Relaxed structures: P42/mnm MoO2(100) on Fm-3m Pt(111)

2 cells of MoO2(100) on 4 of Pt(111), with [01-1] along [10-1]; the film is strained by +2.9% and −1.9% in the plane and −0.5% along its normal. The learned potential PET-MAD placed the film on the substrate, for up to three pairs of terminations. DFT then relaxed up to 6 Å on each side of the interface, with the rest of the substrate held and the rest of the film rigid, and the same atoms of each slab alone.

The interface (10 Mo, 20 O and 24 Pt atoms), relaxed in r2SCAN+rVV10:
54
Lattice="5.5655 0 0 -2.7828 4.8199 0 0 0 38.4" pbc="T T F"
Pt 1.393 0.808 6.715
Pt 4.176 0.808 6.715
Pt 0.002 3.218 6.715
Pt 2.785 3.218 6.715
Pt 0.001 1.607 9.006
Pt 2.784 1.607 9.006
Pt -1.39 4.017 9.006
Pt 1.392 4.017 9.006
Pt 0 0 11.257
Pt 2.783 0 11.257
Pt -1.391 2.41 11.257
Pt 1.391 2.41 11.257
Pt 1.379 0.819 13.518
Pt 4.161 0.821 13.494
Pt -0.013 3.229 13.524
Pt 2.769 3.23 13.494
Pt 0.021 1.643 15.783
Pt 2.789 1.646 15.778
Pt -1.383 4.065 15.78
Pt 1.39 4.05 15.778
Pt 0.04 0.052 18.04
Pt -1.285 2.493 18.009
Pt 2.827 0.065 18.185
Pt 1.47 2.449 18.21
O 4.081 2.376 20.011
O 2.476 4.693 20.027
Mo 3.425 0.596 20.597
Mo 2.253 2.796 20.642
O 1.773 1.109 21.582
O 0.56 3.528 21.571
O 4.529 1.08 22.177
O 3.333 3.543 22.241
Mo 0.644 0.582 23.093
Mo -0.549 2.788 23.054
O 1.041 2.238 24.129
O -0.442 4.608 24.063
O 3.821 2.207 24.559
O 2.381 4.659 24.564
Mo 3.545 0.483 25.533
Mo 2.154 2.892 25.533
O 1.963 1.176 26.615
O 0.571 3.586 26.615
O 4.736 1.171 26.942
O 3.345 3.581 26.942
Mo 0.777 0.492 27.946
Mo -0.615 2.901 27.946
O 0.964 2.206 29.096
O -0.427 4.615 29.096
O 3.805 2.238 29.483
O 2.414 4.648 29.483
Mo 3.528 0.47 30.366
Mo 2.136 2.88 30.366
O 2.694 1.597 31.67
O 1.302 4.007 31.67

The strained slab of P42/mnm MoO2(100) alone (10 Mo and 20 O atoms), relaxed in r2SCAN+rVV10:
30
Lattice="5.5655 0 0 -2.7828 4.8199 0 0 0 25.6" pbc="T T F"
O 3.173 1.839 6.751
O 1.75 4.293 6.752
Mo 2.101 2.858 8.006
Mo 3.589 0.504 8.073
O 1.791 1.013 8.726
O 0.346 3.509 8.72
O 3.189 3.485 9.334
O 4.737 1.166 9.398
Mo 0.826 0.336 10.409
Mo -0.72 3.015 10.41
O 0.954 2.195 11.325
O -0.345 4.661 11.432
O 3.775 2.252 11.81
O 2.411 4.61 11.81
Mo 3.562 0.489 12.847
Mo 2.171 2.899 12.847
O 1.98 1.183 13.929
O 0.589 3.593 13.929
O 4.753 1.178 14.256
O 3.362 3.587 14.256
Mo 0.794 0.498 15.26
Mo -0.597 2.908 15.26
O 0.982 2.212 16.409
O -0.409 4.622 16.409
O 3.823 2.244 16.797
O 2.432 4.654 16.797
Mo 3.545 0.476 17.679
Mo 2.154 2.886 17.679
O 2.711 1.604 18.984
O 1.32 4.014 18.984
